Relaxed point defects in TbSc2Sb3Ni3 (I-4m2)

Each is one defect in a periodic cell, named by the atoms that it adds and removes. Nearby atoms may have rearranged, and its site needn't be the most stable one. Unless it was free, the lattice is the bulk crystal's, which may come from another functional.

One interstitial H atom (HNi6Sb6Sc4Tb2), relaxed in PBEsol with the lattice free:
19
Lattice="4.3344 4.3811 0 4.3292 -4.376 0 -6.4938 6.5639 -9.1358" pbc="T T T"
Ni -2.194 4.331 -7.554
Ni 2.137 4.334 -7.555
Sb 2.144 2.144 -6.06
Sc -0.028 4.325 -6.133
Sb 2.131 6.523 -6.06
Sc -0.027 8.718 -6.133
Ni -0.03 2.143 -4.63
Ni 4.302 2.146 -4.554
Sb -0.028 0.062 -3.131
Sc 2.15 2.148 -3.05
Sb -0.032 4.225 -3.131
Sc 2.124 6.519 -3.05
H 4.302 2.146 -3.011
Ni 2.135 -0.045 -1.645
Ni 2.137 4.334 -1.65
Tb 4.305 -0.043 -0.023
Sb 2.139 2.14 -0.031
Sb 6.465 2.151 -0.031
Tb 4.299 4.335 -0.023
